Relaxed surfaces of NiPd3Si4 (P21/m)

Miller indices refer to the conventional cell with roughly a = 5.5 Å, b = 3.4 Å, c = 12.1 Å, beta = 90.3°. A slab's termination, or an adsorbate's site, needn't be the most stable one. Unless it was free, the lattice is the bulk crystal's, which may come from another functional.

A (012) slab (6 Ni, 18 Pd and 24 Si atoms), relaxed in r2SCAN:
48
Lattice="5.4714 0 0 -0.0408 13.8318 0 0 0 22.2938" pbc="T T F"
Si 0.885 9.272 7.323
Si 0.826 2.321 7.42
Si 1.724 5.721 7.384
Si 1.714 12.816 7.418
Pd 2.722 3.691 8.124
Pd 5.438 7.122 8.126
Pd 2.698 10.681 8.155
Ni 0.027 0.318 8.272
Pd 2.648 7.839 8.345
Pd 2.688 0.961 8.396
Ni 0.07 4.358 8.441
Pd 0.026 11.394 8.379
Si 3.727 5.715 9.018
Si 4.471 9.26 9.04
Si 4.551 2.364 9.126
Si 3.741 12.79 9.09
Si 0.905 0.878 10.246
Si 1.636 4.241 10.181
Si 0.976 7.813 10.202
Si 1.679 11.325 10.241
Pd 2.737 2.261 11.014
Pd 5.411 5.693 10.978
Pd 2.75 9.238 11.036
Ni 5.42 12.693 10.996
Ni 0.011 2.841 11.297
Pd 2.68 6.296 11.258
Pd 0.02 9.842 11.316
Pd 2.694 13.273 11.28
Si 4.567 0.825 12.048
Si 3.752 4.21 12.053
Si 4.455 7.721 12.092
Si 3.794 11.293 12.112
Si 1.689 2.744 13.204
Si 0.879 13.171 13.168
Si 0.96 6.274 13.253
Si 1.704 9.82 13.276
Pd 2.784 0.741 13.898
Pd 5.405 4.14 13.914
Pd 2.783 7.695 13.949
Ni 5.36 11.176 13.852
Ni 5.444 1.384 14.022
Pd 2.733 4.853 14.139
Pd -0.007 8.412 14.167
Pd 2.709 11.843 14.17
Si 3.716 2.718 14.876
Si 3.707 9.813 14.91
Si 4.605 13.213 14.874
Si 4.546 6.262 14.971

A (012) slab with CO added as an adsorbate (1 C, 6 Ni, 1 O, 18 Pd and 24 Si atoms), relaxed in r2SCAN with the first 28 atoms held:
50
Lattice="5.4714 0 0 -0.0408 13.8318 0 0 0 22.2938" pbc="T T F"
Si 1.724 5.721 6.134
Si 0.885 9.272 6.073
Si 0.826 2.321 6.17
Si 1.714 12.816 6.168
Pd 2.722 3.691 6.874
Pd 5.438 7.122 6.876
Pd 2.698 10.681 6.905
Ni 0.027 0.318 7.022
Pd 2.688 0.961 7.146
Pd 2.648 7.839 7.095
Pd 0.026 11.394 7.129
Ni 0.07 4.358 7.191
Si 3.727 5.715 7.768
Si 4.471 9.26 7.79
Si 3.741 12.79 7.84
Si 4.551 2.364 7.876
Si 1.636 4.241 8.931
Si 0.905 0.878 8.996
Si 0.976 7.813 8.952
Si 1.679 11.325 8.991
Pd 5.411 5.693 9.728
Ni 5.42 12.693 9.746
Pd 2.737 2.261 9.764
Pd 2.75 9.238 9.786
Ni 0.011 2.841 10.047
Pd 2.68 6.296 10.008
Pd 2.694 13.273 10.03
Pd 0.02 9.842 10.066
Si 3.734 4.217 10.785
Si 4.445 7.726 10.848
Si 3.782 11.285 10.847
Si 4.586 0.833 10.874
Si 1.66 2.73 11.909
Si 0.85 13.138 11.922
Si 0.931 6.276 12.014
Si 1.679 9.773 12.027
Pd 2.803 0.723 12.628
Pd 5.37 4.126 12.601
Ni 5.332 11.136 12.587
Pd 2.762 7.675 12.701
Pd 2.697 4.857 12.867
Pd 5.432 8.396 12.93
Pd 2.641 11.803 12.884
Ni -0.001 1.359 13.024
Si 3.602 2.752 13.626
Si 4.517 13.072 13.623
Si 4.511 6.235 13.73
Si 3.67 9.789 13.699
C 0.508 1.469 14.739
O 0.807 1.531 15.839

A (012) slab with CO added as an adsorbate (1 C, 6 Ni, 1 O, 18 Pd and 24 Si atoms), relaxed in r2SCAN with the first 28 atoms held:
50
Lattice="5.4714 0 0 -0.0408 13.8318 0 0 0 22.2938" pbc="T T F"
Si 1.724 5.721 6.134
Si 0.885 9.272 6.073
Si 0.826 2.321 6.17
Si 1.714 12.816 6.168
Pd 2.722 3.691 6.874
Pd 5.438 7.122 6.876
Pd 2.698 10.681 6.905
Ni 0.027 0.318 7.022
Pd 2.688 0.961 7.146
Pd 2.648 7.839 7.095
Pd 0.026 11.394 7.129
Ni 0.07 4.358 7.191
Si 3.727 5.715 7.768
Si 4.471 9.26 7.79
Si 3.741 12.79 7.84
Si 4.551 2.364 7.876
Si 1.636 4.241 8.931
Si 0.905 0.878 8.996
Si 0.976 7.813 8.952
Si 1.679 11.325 8.991
Pd 5.411 5.693 9.728
Ni 5.42 12.693 9.746
Pd 2.737 2.261 9.764
Pd 2.75 9.238 9.786
Ni 0.011 2.841 10.047
Pd 2.68 6.296 10.008
Pd 2.694 13.273 10.03
Pd 0.02 9.842 10.066
Si 4.569 0.824 10.79
Si 3.751 4.222 10.788
Si 4.454 7.725 10.843
Si 3.8 11.294 10.87
Si 0.852 13.149 11.941
Si 1.677 2.734 11.961
Si 0.938 6.257 12.018
Si 1.689 9.795 12.037
Pd 2.754 0.717 12.628
Ni 5.351 11.153 12.617
Pd 5.398 4.138 12.681
Pd 2.772 7.672 12.688
Ni 5.45 1.362 12.769
Pd 2.724 4.829 12.88
Pd -0.019 8.387 12.928
Pd 2.694 11.817 12.919
Si 3.751 2.668 13.607
Si 4.555 13.228 13.631
Si 4.524 6.229 13.732
Si 3.699 9.794 13.669
C 3.237 2.66 15.354
O 2.946 2.651 16.463

A (012) slab with CO added as an adsorbate (1 C, 6 Ni, 1 O, 18 Pd and 24 Si atoms), relaxed in r2SCAN with the first 28 atoms held:
50
Lattice="5.4714 0 0 -0.0408 13.8318 0 0 0 22.2938" pbc="T T F"
Si 1.724 5.721 6.134
Si 0.885 9.272 6.073
Si 0.826 2.321 6.17
Si 1.714 12.816 6.168
Pd 2.722 3.691 6.874
Pd 5.438 7.122 6.876
Pd 2.698 10.681 6.905
Ni 0.027 0.318 7.022
Pd 2.688 0.961 7.146
Pd 2.648 7.839 7.095
Pd 0.026 11.394 7.129
Ni 0.07 4.358 7.191
Si 3.727 5.715 7.768
Si 4.471 9.26 7.79
Si 3.741 12.79 7.84
Si 4.551 2.364 7.876
Si 1.636 4.241 8.931
Si 0.905 0.878 8.996
Si 0.976 7.813 8.952
Si 1.679 11.325 8.991
Pd 5.411 5.693 9.728
Ni 5.42 12.693 9.746
Pd 2.737 2.261 9.764
Pd 2.75 9.238 9.786
Ni 0.011 2.841 10.047
Pd 2.68 6.296 10.008
Pd 2.694 13.273 10.03
Pd 0.02 9.842 10.066
Si 4.575 0.833 10.817
Si 3.745 4.213 10.805
Si 4.449 7.724 10.847
Si 3.789 11.291 10.857
Si 0.847 13.169 11.91
Si 1.696 2.747 11.957
Si 0.957 6.268 12.01
Si 1.692 9.795 12.034
Pd 2.805 0.724 12.606
Pd 5.399 4.139 12.646
Ni 5.351 11.175 12.612
Pd 2.778 7.681 12.704
Ni 0.013 1.409 12.84
Pd 2.728 4.85 12.893
Pd -0.019 8.4 12.926
Pd 2.66 11.815 12.904
Si 3.694 2.702 13.622
Si 4.538 6.243 13.724
Si 3.693 9.803 13.665
Si 4.532 13.158 13.656
C 0.123 0.637 14.667
O 0.593 0.91 15.701

A (012) slab (6 Ni, 18 Pd and 24 Si atoms), relaxed in HSE06+D4 with the first 28 atoms held:
48
Lattice="5.4714 0 0 -0.0408 13.8318 0 0 0 22.2938" pbc="T T F"
Si 1.724 5.721 6.134
Si 0.885 9.272 6.073
Si 0.826 2.321 6.17
Si 1.714 12.816 6.168
Pd 2.722 3.691 6.874
Pd 5.438 7.122 6.876
Pd 2.698 10.681 6.905
Ni 0.027 0.318 7.022
Pd 2.688 0.961 7.146
Pd 2.648 7.839 7.095
Pd 0.026 11.394 7.129
Ni 0.07 4.358 7.191
Si 3.727 5.715 7.768
Si 4.471 9.26 7.79
Si 3.741 12.79 7.84
Si 4.551 2.364 7.876
Si 1.636 4.241 8.931
Si 0.905 0.878 8.996
Si 0.976 7.813 8.952
Si 1.679 11.325 8.991
Pd 5.411 5.693 9.728
Ni 5.42 12.693 9.746
Pd 2.737 2.261 9.764
Pd 2.75 9.238 9.786
Ni 0.011 2.841 10.047
Pd 2.68 6.296 10.008
Pd 2.694 13.273 10.03
Pd 0.02 9.842 10.066
Si 4.555 0.834 10.744
Si 3.743 4.215 10.725
Si 4.463 7.726 10.76
Si 3.784 11.292 10.792
Si 0.9 13.222 11.828
Si 1.664 2.802 11.876
Si 0.971 6.338 11.911
Si 1.694 9.888 11.944
Ni 5.362 11.244 12.516
Pd 2.775 0.807 12.569
Pd 5.403 4.217 12.567
Pd 2.785 7.761 12.592
Ni 5.443 1.454 12.69
Pd 2.726 4.927 12.784
Pd 0.002 8.473 12.815
Pd 2.703 11.911 12.833
Si 3.71 2.798 13.462
Si 3.714 9.872 13.489
Si 4.601 13.278 13.471
Si 4.543 6.333 13.576

A (012) slab with CO added as an adsorbate (1 C, 6 Ni, 1 O, 18 Pd and 24 Si atoms), relaxed in HSE06+D4 with the first 28 atoms held:
50
Lattice="5.4714 0 0 -0.0408 13.8318 0 0 0 22.2938" pbc="T T F"
Si 1.724 5.721 6.134
Si 0.885 9.272 6.073
Si 0.826 2.321 6.17
Si 1.714 12.816 6.168
Pd 2.722 3.691 6.874
Pd 5.438 7.122 6.876
Pd 2.698 10.681 6.905
Ni 0.027 0.318 7.022
Pd 2.688 0.961 7.146
Pd 2.648 7.839 7.095
Pd 0.026 11.394 7.129
Ni 0.07 4.358 7.191
Si 3.727 5.715 7.768
Si 4.471 9.26 7.79
Si 3.741 12.79 7.84
Si 4.551 2.364 7.876
Si 1.636 4.241 8.931
Si 0.905 0.878 8.996
Si 0.976 7.813 8.952
Si 1.679 11.325 8.991
Pd 5.411 5.693 9.728
Ni 5.42 12.693 9.746
Pd 2.737 2.261 9.764
Pd 2.75 9.238 9.786
Ni 0.011 2.841 10.047
Pd 2.68 6.296 10.008
Pd 2.694 13.273 10.03
Pd 0.02 9.842 10.066
Si 3.726 4.222 10.714
Si 4.577 0.845 10.81
Si 4.452 7.731 10.773
Si 3.77 11.282 10.782
Si 1.638 2.796 11.831
Si 0.883 13.195 11.83
Si 0.95 6.335 11.922
Si 1.674 9.843 11.952
Pd 2.791 0.792 12.532
Pd 5.362 4.202 12.514
Ni 5.34 11.215 12.497
Pd 2.769 7.739 12.609
Pd 2.688 4.923 12.782
Pd -0.025 8.446 12.841
Pd 2.643 11.869 12.823
Ni 5.465 1.45 12.92
Si 4.516 13.189 13.425
Si 3.591 2.817 13.483
Si 3.675 9.841 13.524
Si 4.509 6.292 13.587
C 0.475 1.603 14.641
O 0.775 1.695 15.73
